Relaxed structures: Pm-3m LaB6(111) on Fm-3m YB12(111)

3 cells of LaB6(111) on 4 of YB12(111), with [11-2] along [10-1]; the film is strained by +4.2% and +4.2% in the plane and −2.7% along its normal. The learned potential PET-MAD placed the film on the substrate, for up to three pairs of terminations. DFT then relaxed up to 6 Å on each side of the interface, with the rest of the substrate held and the rest of the film rigid, and the same atoms of each slab alone.

The interface (234 B, 15 La and 12 Y atoms), relaxed in r2SCAN+rVV10:
261
Lattice="10.5893 0 0 -5.2946 9.1706 0 0 0 38.4" pbc="T T F"
B 2.647 0.614 7.628
B 7.942 0.614 7.628
B 1.851 1.995 7.635
B 3.446 1.992 7.632
B 7.146 1.995 7.635
B 8.74 1.992 7.632
B 0 5.2 7.628
B 5.294 5.2 7.628
B -0.796 6.58 7.635
B 0.798 6.578 7.632
B 4.499 6.58 7.635
B 6.093 6.578 7.632
Y 5.29 0.004 8.143
Y 10.585 0.004 8.143
Y 2.643 4.589 8.143
Y 7.938 4.589 8.143
B -0.866 2.559 8.843
B 0.867 2.565 8.842
B 4.428 2.559 8.843
B 6.161 2.565 8.842
B -0.003 4.062 8.838
B 5.291 4.062 8.838
B -3.514 7.144 8.843
B 1.781 7.144 8.843
B -1.781 7.15 8.842
B 3.514 7.15 8.842
B -2.651 8.648 8.838
B 2.644 8.648 8.838
B 1.747 0.019 10.293
B 3.543 0.019 10.293
B 7.042 0.019 10.293
B 8.838 0.019 10.293
B 0.889 1.506 10.294
B 4.4 1.505 10.294
B 6.184 1.506 10.294
B 9.695 1.505 10.294
B 1.789 3.057 10.301
B 3.504 3.057 10.298
B 7.084 3.057 10.301
B 8.799 3.057 10.298
B -0.9 4.605 10.293
B 0.896 4.604 10.293
B 4.394 4.605 10.293
B 6.19 4.604 10.293
B -1.758 6.091 10.294
B 1.753 6.09 10.294
B 3.537 6.091 10.294
B 7.048 6.09 10.294
B -0.858 7.642 10.301
B 0.857 7.642 10.298
B 4.436 7.642 10.301
B 6.151 7.642 10.298
B 0 2.028 11.749
B 5.294 2.028 11.749
B -0.892 3.574 11.749
B 4.403 3.574 11.749
B -2.648 6.613 11.749
B 2.647 6.613 11.749
B -3.539 8.159 11.749
B 1.755 8.159 11.749
B 0.891 3.574 11.751
B 6.186 3.574 11.751
B -1.756 8.159 11.751
B 3.539 8.159 11.751
Y 2.647 1.528 12.437
Y 7.942 1.528 12.437
Y 0 6.114 12.437
Y 5.295 6.114 12.437
B 0 1.033 13.138
B 5.295 1.033 13.138
B -1.753 4.069 13.138
B 1.753 4.069 13.138
B 3.542 4.069 13.138
B 7.048 4.069 13.138
B -2.647 5.618 13.138
B 2.647 5.618 13.138
B -4.4 8.654 13.138
B -0.894 8.654 13.138
B 0.894 8.654 13.138
B 4.4 8.654 13.138
B 1.789 0 14.598
B 3.506 0 14.598
B 7.083 0 14.598
B 8.8 0 14.598
B -0.894 1.549 14.598
B 0.894 1.549 14.598
B 4.4 1.549 14.598
B 6.189 1.549 14.598
B -1.753 3.036 14.598
B 1.753 3.036 14.598
B 3.542 3.036 14.598
B 7.048 3.036 14.598
B -0.858 4.585 14.598
B 0.859 4.585 14.598
B 4.436 4.585 14.598
B 6.153 4.585 14.598
B -3.542 6.134 14.598
B -1.753 6.134 14.598
B 1.753 6.134 14.598
B 3.542 6.134 14.598
B -4.4 7.621 14.598
B -0.894 7.621 14.598
B 0.894 7.621 14.598
B 4.4 7.621 14.598
B 0.85 0.513 16.013
B 7.074 5.053 16.01
B 0.022 8.181 16.009
B 9.637 0.418 16.062
B 4.369 0.491 16.052
B 6.147 0.607 16.063
B 2.658 3.542 16.105
B 8.051 3.538 16.065
B -1.758 5.14 16.056
B 1.755 5.105 16.098
B 3.556 5.102 16.106
B 5.34 8.115 16.056
Y 0.036 3.107 16.739
Y 5.245 3.064 16.718
Y 2.666 7.6 16.717
Y -2.652 7.64 16.765
B 1.775 0.938 17.341
B 6.24 5.63 17.342
B -0.072 7.171 17.339
B 8.707 0.835 17.497
B 3.514 0.954 17.477
B 6.967 1.196 17.491
B 8.152 2.524 17.493
B -0.932 5.648 17.487
B 5.359 7.138 17.479
B 2.61 2.538 17.557
B 4.449 5.554 17.561
B 0.904 5.673 17.566
B -0.876 1.565 18.724
B 0.863 1.624 18.671
B 7.009 3.025 18.719
B 6.087 4.504 18.661
B 0.99 7.574 18.657
B 1.812 9.127 18.716
B 1.718 0.011 18.788
B 7.06 6.065 18.787
B -0.853 7.658 18.788
B 4.349 1.516 18.918
B -0.856 4.63 18.925
B 4.445 7.575 18.918
B 1.706 3.027 18.991
B 4.463 4.533 19.004
B 1.772 6.163 19.018
B 8.882 0.037 19.131
B 6.194 1.439 19.128
B 8.747 3.068 19.137
B -1.81 6.127 19.146
B -4.362 7.653 19.132
B -1.769 9.107 19.134
B 3.456 3.062 19.219
B 0.931 4.63 19.215
B 3.559 6.023 19.229
B 7.44 0.529 20.357
B 9.046 1.57 20.36
B 7.344 2.446 20.356
B -3.265 6.668 20.368
B -1.5 7.564 20.37
B -3.174 8.654 20.367
B 2.102 3.654 20.543
B 3.711 4.557 20.55
B 2.134 5.497 20.555
La 4.454 1.561 21.372
La -0.853 4.535 21.381
La 4.373 7.659 21.374
B 1.403 0.634 21.554
B -0.162 1.549 21.56
B 1.391 2.442 21.605
B 6.674 3.653 21.557
B 5.128 4.546 21.603
B 6.682 5.471 21.554
B 1.432 6.728 21.605
B -0.141 7.611 21.554
B 1.437 8.519 21.56
B 0.357 0.61 23.026
B 1.924 1.513 23.036
B 7.234 4.568 23.019
B 5.665 5.476 23.036
B 0.363 6.738 23.044
B 0.362 8.547 23.017
B 0.352 2.41 23.06
B 5.675 3.672 23.062
B 1.926 7.642 23.059
La 2.646 4.584 23.436
La -2.636 7.628 23.43
La 7.95 1.517 23.509
B 4.936 0.614 23.982
B 3.369 1.51 23.984
B 4.942 2.429 23.998
B -0.356 3.665 24
B -1.923 4.574 23.982
B -0.361 5.489 23.988
B 4.942 6.726 23.984
B 3.365 7.633 23.999
B 4.941 8.536 23.983
B 3.897 0.61 25.421
B 5.462 1.519 25.422
B 3.887 2.42 25.421
B -1.402 3.675 25.428
B 0.168 4.584 25.424
B -1.407 5.483 25.422
B 3.905 6.724 25.425
B 5.465 7.64 25.421
B 3.894 8.538 25.424
La 0.883 1.519 25.872
La 6.178 4.575 25.872
La 0.883 7.632 25.872
B 8.448 0.627 26.313
B 6.924 1.533 26.313
B 8.467 2.401 26.313
B 3.153 3.684 26.313
B 1.629 4.59 26.313
B 3.173 5.457 26.313
B -2.141 6.74 26.313
B -3.665 7.647 26.313
B -2.122 8.514 26.313
B 7.421 0.618 27.76
B 8.987 1.517 27.762
B 7.425 2.423 27.761
B 2.127 3.675 27.76
B 3.693 4.574 27.762
B 2.131 5.48 27.761
B -3.168 6.732 27.76
B -1.602 7.631 27.762
B -3.164 8.537 27.761
La 4.411 1.508 28.121
La -0.884 4.565 28.121
La 4.411 7.622 28.121
B 1.401 0.632 28.695
B -0.141 1.517 28.697
B 1.397 2.41 28.694
B 6.696 3.689 28.695
B 5.154 4.574 28.697
B 6.691 5.467 28.694
B 1.401 6.746 28.695
B -0.141 7.63 28.697
B 1.397 8.524 28.694
B 0.376 0.631 30.171
B 1.913 1.522 30.171
B 0.374 2.406 30.173
B 5.671 3.688 30.171
B 7.207 4.579 30.171
B 5.669 5.463 30.173
B 0.376 6.745 30.171
B 1.913 7.636 30.171
B 0.374 8.52 30.173
La 7.929 1.505 30.435
La 2.634 4.562 30.435
La -2.661 7.619 30.435
B 4.888 0.7 30.817
B 3.47 1.523 30.816
B 4.895 2.339 30.82
B -0.407 3.757 30.817
B -1.825 4.58 30.816
B -0.4 5.395 30.82
B 4.888 6.814 30.817
B 3.47 7.637 30.816
B 4.895 8.452 30.82

The strained slab of Pm-3m LaB6(111) alone (90 B and 15 La atoms), relaxed in r2SCAN+rVV10:
105
Lattice="10.5893 0 0 -5.2946 9.1706 0 0 0 23.04" pbc="T T F"
B 7.471 0.699 6.576
B 8.896 1.522 6.563
B 7.469 2.345 6.562
B 2.177 3.756 6.576
B 3.602 4.579 6.562
B 2.175 5.402 6.562
B -3.118 6.813 6.576
B -1.693 7.636 6.563
B -3.12 8.459 6.562
La 4.418 1.527 6.952
La -0.877 4.584 6.952
La 4.418 7.64 6.952
B 1.399 0.626 7.232
B -0.147 1.52 7.233
B 1.405 2.419 7.25
B 6.694 3.682 7.232
B 5.147 4.577 7.233
B 6.699 5.476 7.25
B 1.399 6.739 7.232
B -0.147 7.633 7.233
B 1.405 8.532 7.25
B 0.361 0.617 8.696
B 1.926 1.512 8.697
B 0.36 2.419 8.697
B 5.656 3.673 8.696
B 7.221 4.569 8.697
B 5.654 5.476 8.697
B 0.361 6.73 8.696
B 1.926 7.625 8.697
B 0.36 8.533 8.697
La 7.949 1.526 9.274
La 2.654 4.582 9.274
La -2.641 7.639 9.274
B 4.938 0.613 9.622
B 3.368 1.515 9.622
B 4.934 2.424 9.62
B -0.357 3.67 9.622
B -1.926 4.572 9.622
B -0.361 5.481 9.62
B 4.938 6.727 9.622
B 3.368 7.628 9.622
B 4.934 8.538 9.62
B 3.898 0.614 11.07
B 5.463 1.525 11.066
B 3.887 2.424 11.066
B -1.397 3.671 11.07
B 0.168 4.582 11.066
B -1.408 5.481 11.066
B 3.898 6.727 11.07
B 5.463 7.639 11.066
B 3.887 8.538 11.066
La 0.881 1.518 11.535
La 6.176 4.575 11.535
La 0.881 7.632 11.535
B 8.446 0.626 11.977
B 6.922 1.533 11.976
B 8.466 2.4 11.977
B 3.151 3.683 11.977
B 1.628 4.59 11.976
B 3.171 5.457 11.977
B -2.143 6.74 11.977
B -3.667 7.646 11.976
B -2.124 8.514 11.977
B 7.42 0.618 13.423
B 8.986 1.516 13.425
B 7.423 2.423 13.425
B 2.125 3.675 13.423
B 3.691 4.573 13.425
B 2.129 5.479 13.425
B -3.17 6.731 13.423
B -1.604 7.63 13.425
B -3.166 8.536 13.425
La 4.409 1.508 13.784
La -0.885 4.564 13.784
La 4.409 7.621 13.784
B 1.399 0.632 14.358
B -0.143 1.516 14.361
B 1.395 2.409 14.357
B 6.694 3.689 14.358
B 5.152 4.573 14.361
B 6.689 5.466 14.357
B 1.399 6.745 14.358
B -0.143 7.63 14.361
B 1.395 8.523 14.357
B 0.374 0.631 15.834
B 1.911 1.522 15.834
B 0.372 2.406 15.837
B 5.669 3.688 15.834
B 7.205 4.579 15.834
B 5.667 5.463 15.837
B 0.374 6.744 15.834
B 1.911 7.636 15.834
B 0.372 8.52 15.837
La 7.927 1.505 16.098
La 2.632 4.562 16.098
La -2.662 7.619 16.098
B 4.886 0.7 16.481
B 3.468 1.523 16.479
B 4.893 2.338 16.483
B -0.408 3.757 16.481
B -1.827 4.58 16.479
B -0.402 5.395 16.483
B 4.886 6.814 16.481
B 3.468 7.637 16.479
B 4.893 8.452 16.483

The interface (234 B, 15 La and 12 Y atoms), relaxed in r2SCAN+rVV10:
261
Lattice="10.5893 0 0 -5.2946 9.1706 0 0 0 38.4" pbc="T T F"
B 0.626 1.36 7.625
B 5.921 1.36 7.625
B -1.157 4.444 7.625
B 4.138 4.444 7.625
B -2.021 5.945 7.625
B 3.274 5.945 7.625
B -3.804 9.03 7.625
B 1.49 9.03 7.625
B 4.185 1.399 7.849
B 9.479 1.399 7.849
B 1.537 5.984 7.849
B 6.832 5.984 7.849
B 1.514 2.82 7.919
B 6.808 2.82 7.919
B 3.322 2.916 7.86
B 8.616 2.916 7.86
B 0.552 4.482 7.912
B 5.847 4.482 7.912
B -1.134 7.405 7.919
B 4.161 7.405 7.919
B 0.674 7.501 7.86
B 5.969 7.501 7.86
B -2.095 9.068 7.912
B 3.2 9.068 7.912
B 0.048 2.038 9.233
B 5.343 2.038 9.233
B -0.855 3.621 9.237
B 4.44 3.621 9.237
B -2.599 6.624 9.233
B 2.695 6.624 9.233
B -3.502 8.206 9.237
B 1.793 8.206 9.237
B 0.886 3.568 9.353
B 6.181 3.568 9.353
B -1.761 8.153 9.353
B 3.534 8.153 9.353
Y 2.624 1.516 10.003
Y 7.918 1.516 10.003
Y -0.024 6.101 10.003
Y 5.271 6.101 10.003
B 0.009 1.037 10.652
B 5.304 1.037 10.652
B -1.744 4.088 10.655
B 1.773 4.08 10.696
B 3.551 4.088 10.655
B 7.068 4.08 10.696
B -2.638 5.622 10.652
B 2.656 5.622 10.652
B -4.391 8.673 10.655
B -0.874 8.665 10.696
B 0.903 8.673 10.655
B 4.421 8.665 10.696
B 1.789 0 12.124
B 3.506 0 12.124
B 7.083 0 12.124
B 8.8 0 12.124
B -0.894 1.549 12.124
B 0.894 1.549 12.124
B 4.4 1.549 12.124
B 6.189 1.549 12.124
B -1.753 3.036 12.124
B 1.753 3.036 12.124
B 3.542 3.036 12.124
B 7.048 3.036 12.124
B -0.858 4.585 12.124
B 0.859 4.585 12.124
B 4.436 4.585 12.124
B 6.153 4.585 12.124
B -3.542 6.134 12.124
B -1.753 6.134 12.124
B 1.753 6.134 12.124
B 3.542 6.134 12.124
B -4.4 7.621 12.124
B -0.894 7.621 12.124
B 0.894 7.621 12.124
B 4.4 7.621 12.124
B 0.894 0.516 13.585
B 4.4 0.516 13.585
B 6.189 0.516 13.585
B 9.695 0.516 13.585
B 2.647 3.553 13.585
B 7.942 3.553 13.585
B -1.753 5.102 13.585
B 1.753 5.102 13.585
B 3.542 5.102 13.585
B 7.048 5.102 13.585
B 0 8.138 13.585
B 5.295 8.138 13.585
Y 0 3.057 14.286
Y 5.295 3.057 14.286
Y -2.647 7.642 14.286
Y 2.647 7.642 14.286
B 1.729 1.045 14.967
B 3.514 0.994 14.976
B 7.038 1.047 14.972
B 8.827 1.002 15.01
B 2.66 2.568 15.004
B 7.978 2.57 14.963
B -0.905 5.611 15.006
B 0.876 5.563 14.967
B 4.432 5.552 14.972
B 6.213 5.649 14.972
B 0.029 7.138 14.97
B 5.242 7.149 14.97
B 7.04 3.108 16.345
B 6.201 4.568 16.336
B 3.497 6.109 16.329
B -4.407 7.678 16.346
B 7.056 0.004 16.431
B 0.826 1.517 16.439
B 4.417 1.53 16.432
B 6.136 1.552 16.406
B 1.813 6.106 16.355
B -0.88 7.651 16.423
B 0.912 7.668 16.418
B -3.562 9.146 16.366
B -1.758 9.127 16.415
B 8.821 -0.001 16.53
B -0.886 1.549 16.483
B 1.751 3.044 16.48
B -1.764 3.114 16.46
B 3.529 3.055 16.532
B 0.926 4.549 16.453
B -0.862 4.583 16.488
B 4.397 4.584 16.528
B -3.508 6.115 16.515
B -1.761 6.122 16.518
B 4.401 7.662 16.503
B 5.501 5.096 17.828
B 4.327 6.442 17.815
B 6.092 6.787 17.832
B 2.571 0.339 17.878
B 1.714 1.881 17.936
B 8.746 2.141 17.948
B 6.986 2.212 17.861
B 0.155 5.114 17.945
B 1.084 6.614 17.873
B 7.828 0.61 17.99
B 3.507 1.881 17.994
B -0.712 6.671 17.994
Y 5.289 0 18.382
Y 2.763 4.418 18.596
Y -2.554 4.796 18.602
Y 5.07 9.144 18.598
B 5.891 3 18.919
B 2.329 7.163 18.925
B -2.851 8.156 18.937
B 0.759 2.392 19.249
B 0.194 4.027 19.25
B -0.935 2.723 19.253
B 4.521 2.1 19.417
B -1.39 7.41 19.445
B 2.214 8.804 19.422
B 5.665 4.541 19.49
B 3.77 6.572 19.484
B -4.104 7.214 19.489
B 4.59 5.358 20.586
B 6.314 5.863 20.583
B 5.012 7.106 20.578
B 4.844 0.953 20.723
B -0.317 2.071 20.721
B 1.031 3.252 20.717
B -0.667 3.827 20.723
B -0.577 8.3 20.736
B 1.067 9.095 20.721
La 1.988 0.18 21.283
La 7.12 2.782 21.29
La 1.517 6.217 21.294
B 4.053 2.278 21.541
B -1.337 6.938 21.524
B 2.615 9.112 21.536
B 9.513 0.836 21.613
B 2.481 3.216 21.607
B 3.976 4.118 21.622
B -1.366 5.099 21.613
B -2.892 5.945 21.615
B 4.243 8.259 21.615
B 8.384 0.866 23.02
B 3.019 2.228 23.024
B 4.587 3.136 22.998
B -0.776 6.07 23.018
B -2.351 6.973 22.989
B 3.089 8.224 23
B 3.004 4.004 23.084
B -2.309 5.175 23.089
B 4.635 9.15 23.082
La 5.298 6.122 23.391
La 0.038 9.155 23.377
La 0.017 3.068 23.519
B 2.331 0.926 23.942
B 7.603 2.113 23.945
B 6.035 3.044 23.924
B 0.693 6.121 23.944
B 2.285 7.018 23.925
B -2.993 8.271 23.92
B 0.769 0.009 23.954
B 7.589 3.923 23.957
B 2.266 5.23 23.953
B 2.844 0.006 25.371
B 1.273 0.908 25.384
B 6.545 2.128 25.375
B 8.113 3.037 25.385
B 6.54 3.933 25.378
B 1.241 5.221 25.388
B 2.807 6.131 25.38
B 1.238 7.033 25.375
B -4.01 8.267 25.378
La 3.539 3.054 25.835
La -1.756 6.11 25.835
La 3.539 9.167 25.835
B 4.285 0.011 26.276
B 5.828 0.878 26.276
B 0.514 2.162 26.276
B -1.01 3.068 26.276
B 0.534 3.935 26.276
B 5.809 5.218 26.276
B 4.285 6.125 26.276
B 5.828 6.992 26.276
B 0.514 8.275 26.276
B 4.786 0.901 27.724
B -0.512 2.153 27.723
B 1.054 3.052 27.725
B -0.509 3.958 27.724
B 4.782 5.21 27.723
B 6.348 6.109 27.725
B 4.786 7.015 27.724
B -0.512 8.267 27.723
B 1.054 9.165 27.725
La 7.067 3.043 28.084
La 1.772 6.1 28.084
La -3.523 9.157 28.084
B 9.347 0.888 28.657
B 4.057 2.167 28.658
B 2.515 3.051 28.66
B 4.052 3.945 28.657
B -1.238 5.224 28.658
B -2.78 6.108 28.66
B -1.243 7.002 28.657
B 4.057 8.281 28.658
B 2.515 9.165 28.66
B 9.863 0.001 30.134
B 8.324 0.884 30.136
B 3.031 2.166 30.134
B 4.568 3.057 30.134
B 3.03 3.941 30.136
B -2.263 5.223 30.134
B -0.727 6.114 30.134
B -2.265 6.998 30.136
B 3.031 8.28 30.134
La -0.005 3.04 30.398
La 5.289 6.097 30.398
La -0.005 9.154 30.398
B 0.83 0.001 30.779
B 2.255 0.817 30.783
B 7.543 2.235 30.78
B 6.125 3.058 30.779
B 7.55 3.873 30.783
B 2.249 5.292 30.78
B 0.83 6.115 30.779
B 2.255 6.93 30.783
B -3.046 8.349 30.78
